Relaxed structures: Pnma CaZrO3(001) on P-4m2 AlGaAs2(100) [zincblende (110)]

1 cell of CaZrO3(001) on 2 of AlGaAs2(100), with [100] along [001]; the film is strained by −0.1% and −1.6% in the plane and +0.8% along its normal. The learned potential PET-MAD placed the film on the substrate, for up to three pairs of terminations. DFT then relaxed up to 6 Å on each side of the interface, with the rest of the substrate held and the rest of the film rigid, and the same atoms of each slab alone.

The interface (12 Al, 24 As, 14 Ca, 12 Ga, 42 O and 14 Zr atoms), relaxed in r2SCAN+rVV10:
118
Lattice="0 5.6719 0 -7.9918 0 0 0 0 56" pbc="T T F"
As -5.997 4.082 6.815
As -2.001 4.082 6.815
Ga -3.999 5.254 7.507
Ga -0.003 5.254 7.507
Al -5.994 2.846 8.947
Al -1.998 2.846 8.947
As -3.998 1.431 9.065
As -0.002 1.431 9.065
As -5.991 4.216 11.019
As -1.995 4.216 11.019
Ga -7.988 5.653 11.062
Ga -3.992 5.653 11.062
As -3.996 1.421 13.041
As 0 1.421 13.041
Al -5.994 2.836 13.041
Al -1.998 2.836 13.041
Ga -3.996 0 15.039
Ga 0 0 15.039
As -5.994 4.251 15.039
As -1.998 4.251 15.039
As -3.996 1.421 17.037
As 0 1.421 17.037
Al -5.994 2.836 17.037
Al -1.998 2.836 17.037
Ga -3.996 0 19.035
Ga 0 0 19.035
As -5.994 4.251 19.035
As -1.998 4.251 19.035
As -3.996 1.421 21.033
As 0 1.421 21.033
Al -5.994 2.836 21.033
Al -1.998 2.836 21.033
Ga -3.996 0 23.03
Ga 0 0 23.03
As -5.994 4.251 23.03
As -1.998 4.251 23.03
As -3.996 1.409 25.036
As -0.001 1.417 25.041
Al -5.992 2.829 25.019
Al -2.001 2.829 25.019
As -5.997 4.247 27.006
As -1.996 4.248 27.007
Ga -3.996 5.67 27.049
Ga 0 5.657 27.039
Al -6.018 2.791 28.958
Al -1.974 2.791 28.959
As -3.996 1.336 29.1
As 0 1.25 29.149
O -6.068 3.756 30.438
O -1.923 3.755 30.439
Zr -5.992 5.502 31.542
Zr -1.998 5.501 31.544
Ca -7.99 2.87 31.615
Ca -3.996 2.924 31.584
O -3.995 5.215 31.756
O -7.991 5.27 32.069
O -5.781 1.65 32.47
O -2.211 1.649 32.47
O -5.81 4.43 33.348
O -2.18 4.431 33.35
O 0.001 2.745 33.855
Ca -3.996 5.603 34.233
Zr -1.972 2.599 34.35
Zr -6.018 2.6 34.352
Ca -7.99 5.145 34.395
O -3.995 2.357 34.798
O -6.424 0.894 35.468
O -1.563 0.894 35.469
O -6.456 3.713 36.041
O -1.543 3.708 36.044
O -3.993 5.178 36.551
Ca -0.003 2.308 37.086
Ca -3.987 2.855 37.223
Zr -5.992 5.417 37.155
Zr -1.995 5.417 37.156
O 0 5.654 37.758
O -5.535 1.453 38.266
O -2.453 1.452 38.267
O -5.534 4.288 38.852
O -2.45 4.289 38.854
O 0 2.815 39.361
Ca -3.987 0.02 39.897
Zr -5.993 2.581 39.964
Zr -1.996 2.582 39.964
Ca -0.003 5.144 40.032
O -3.993 2.346 40.568
O -6.451 0.876 41.076
O -1.543 0.872 41.075
O -6.456 3.713 41.659
O -1.543 3.708 41.662
O -3.993 5.178 42.169
Ca -0.003 2.308 42.704
Ca -3.987 2.855 42.841
Zr -5.992 5.417 42.772
Zr -1.995 5.417 42.773
O 0 5.654 43.376
O -5.535 1.453 43.883
O -2.453 1.452 43.884
O -5.509 4.266 44.444
O -2.481 4.264 44.445
O -7.99 2.808 44.991
Ca -3.994 0.045 45.467
Zr -5.991 2.62 45.607
Zr -1.996 2.62 45.609
Ca -7.99 5.126 45.612
O -3.994 2.308 46.22
O -6.34 0.758 46.564
O -1.649 0.758 46.563
O -6.366 3.764 47.249
O -1.619 3.765 47.248
O -3.993 5.147 48.392
Zr -6.063 5.668 48.366
Zr -1.924 5.668 48.367
Ca -3.995 2.781 48.464
Ca -7.989 2.84 48.679
O -7.989 5.186 49.022
O -5.924 1.743 49.203
O -2.058 1.747 49.202

The strained slab of Pnma CaZrO3(001) alone (14 Ca, 42 O and 14 Zr atoms), relaxed in r2SCAN+rVV10:
70
Lattice="0 5.6719 0 -7.9918 0 0 0 0 32" pbc="T T F"
O -6.054 3.422 6.758
O -1.936 3.422 6.758
O -3.995 5.655 6.938
Ca -3.995 2.324 7.287
Ca -7.99 2.381 7.503
O -7.991 0.014 7.558
Zr -5.922 5.171 7.591
Zr -2.068 5.17 7.591
O -5.623 1.39 8.72
O -2.37 1.389 8.72
O -5.633 4.398 9.39
O -2.355 4.399 9.392
O 0.001 2.86 9.742
Ca -3.994 0.046 10.342
Zr -1.998 2.55 10.357
Zr -5.992 2.55 10.359
Ca -7.99 5.117 10.507
O -3.995 2.364 10.968
O -6.478 0.899 11.514
O -1.511 0.898 11.514
O -6.455 3.715 12.078
O -1.543 3.711 12.081
O -3.993 5.181 12.588
Ca -0.003 2.31 13.123
Zr -5.992 5.419 13.191
Zr -1.995 5.419 13.192
Ca -3.987 2.858 13.26
O 0 5.656 13.794
O -5.534 1.455 14.302
O -2.453 1.455 14.303
O -5.534 4.291 14.889
O -2.45 4.292 14.89
O 0 2.817 15.398
Ca -3.987 0.022 15.933
Zr -5.993 2.584 16
Zr -1.996 2.584 16.001
Ca -0.003 5.147 16.069
O -3.993 2.349 16.604
O -6.451 0.878 17.113
O -1.543 0.875 17.112
O -6.455 3.715 17.695
O -1.543 3.711 17.699
O -3.993 5.181 18.205
Ca -0.003 2.31 18.74
Zr -5.992 5.419 18.809
Zr -1.995 5.419 18.81
Ca -3.987 2.858 18.878
O 0 5.656 19.412
O -5.534 1.455 19.92
O -2.453 1.455 19.921
O -5.509 4.269 20.481
O -2.481 4.267 20.481
O -7.989 2.811 21.028
Ca -3.994 0.048 21.503
Zr -5.991 2.622 21.644
Zr -1.995 2.622 21.646
Ca -7.99 5.129 21.648
O -3.994 2.31 22.257
O -6.34 0.76 22.6
O -1.649 0.76 22.6
O -6.366 3.767 23.285
O -1.619 3.768 23.284
O -3.993 5.15 24.429
Zr -6.063 5.67 24.403
Zr -1.924 5.67 24.404
Ca -3.995 2.784 24.5
Ca -7.989 2.842 24.715
O -7.989 5.189 25.059
O -5.924 1.746 25.24
O -2.058 1.75 25.238

The interface (12 Al, 24 As, 14 Ca, 12 Ga, 42 O and 14 Zr atoms), relaxed in r2SCAN+rVV10:
118
Lattice="0 5.6719 0 -7.9918 0 0 0 0 56" pbc="T T F"
As -4.005 1.241 6.775
As -0.009 1.241 6.775
Al -6.002 2.427 7.433
Al -2.006 2.427 7.433
Ga -3.996 0.022 8.923
Ga 0 0.022 8.923
As -5.995 4.26 9.014
As -1.999 4.26 9.014
As -3.999 1.405 10.989
As -0.003 1.405 10.989
Al -5.996 2.828 11.015
Al -2 2.828 11.015
Ga -3.996 0 13
Ga 0 0 13
As -5.994 4.251 13
As -1.998 4.251 13
As -3.996 1.421 14.998
As 0 1.421 14.998
Al -5.994 2.836 14.998
Al -1.998 2.836 14.998
Ga -3.996 0 16.996
Ga 0 0 16.996
As -5.994 4.251 16.996
As -1.998 4.251 16.996
As -3.996 1.421 18.994
As 0 1.421 18.994
Al -5.994 2.836 18.994
Al -1.998 2.836 18.994
Ga -3.996 0 20.992
Ga 0 0 20.992
As -5.994 4.251 20.992
As -1.998 4.251 20.992
As -3.996 1.421 22.99
As 0 1.421 22.99
Al -5.994 2.836 22.99
Al -1.998 2.836 22.99
As -5.982 4.239 25
As -1.986 4.245 25.006
Ga -7.978 5.663 24.977
Ga -3.986 5.663 24.977
As -7.975 1.422 26.96
As -3.974 1.421 26.962
Al -5.974 2.841 27.025
Al -1.978 2.828 27.019
Ga -7.975 5.584 28.862
Ga -3.927 5.58 28.865
As -5.964 4.141 29.077
As -1.964 4.067 29.122
O -3.841 0.927 30.459
O -0.012 0.93 30.458
Ca -5.912 0.053 31.53
Zr -7.9 2.615 31.604
Zr -3.903 2.614 31.605
Ca -1.916 5.669 31.6
O -5.904 2.351 31.785
O -1.908 2.428 32.113
O -7.687 4.476 32.47
O -4.132 4.476 32.468
O -7.718 1.577 33.399
O -4.083 1.578 33.401
O -1.909 5.549 33.858
Ca -5.901 2.732 34.275
Ca -1.905 2.26 34.437
Zr -7.927 5.394 34.361
Zr -3.882 5.393 34.359
O -5.904 5.153 34.823
O -3.473 3.695 35.489
O -0.341 3.695 35.49
O -3.452 0.831 36.064
O -0.373 0.835 36.061
O -5.902 2.3 36.571
Ca -1.912 5.102 37.106
Zr -7.901 2.539 37.174
Zr -3.904 2.539 37.175
Ca -5.896 5.649 37.243
O -1.909 2.776 37.777
O -7.443 4.247 38.285
O -4.362 4.246 38.286
O -7.443 1.411 38.872
O -4.359 1.412 38.873
O -1.909 5.609 39.38
Ca -5.896 2.814 39.916
Zr -7.902 5.375 39.983
Zr -3.905 5.376 39.984
Ca -1.912 2.267 40.052
O -5.902 5.141 40.587
O -3.452 3.667 41.095
O -0.368 3.67 41.095
O -3.452 0.831 41.682
O -0.373 0.835 41.678
O -5.902 2.3 42.188
Ca -1.912 5.102 42.723
Zr -7.901 2.539 42.792
Zr -3.904 2.539 42.793
Ca -5.896 5.649 42.86
O -1.909 2.776 43.395
O -7.443 4.247 43.903
O -4.362 4.246 43.904
O -7.418 1.388 44.464
O -4.39 1.387 44.464
O -1.907 5.603 45.01
Ca -5.903 2.84 45.486
Ca -1.908 2.248 45.631
Zr -7.9 5.414 45.627
Zr -3.904 5.414 45.629
O -5.902 5.102 46.239
O -3.558 3.552 46.583
O -0.258 3.552 46.583
O -3.527 0.887 47.267
O -0.283 0.887 47.268
O -5.902 2.269 48.412
Zr -7.972 2.79 48.385
Zr -3.833 2.79 48.387
Ca -5.904 5.575 48.483
Ca -1.906 5.634 48.698
O -1.906 2.309 49.042
O -7.833 4.537 49.223
O -3.967 4.541 49.221
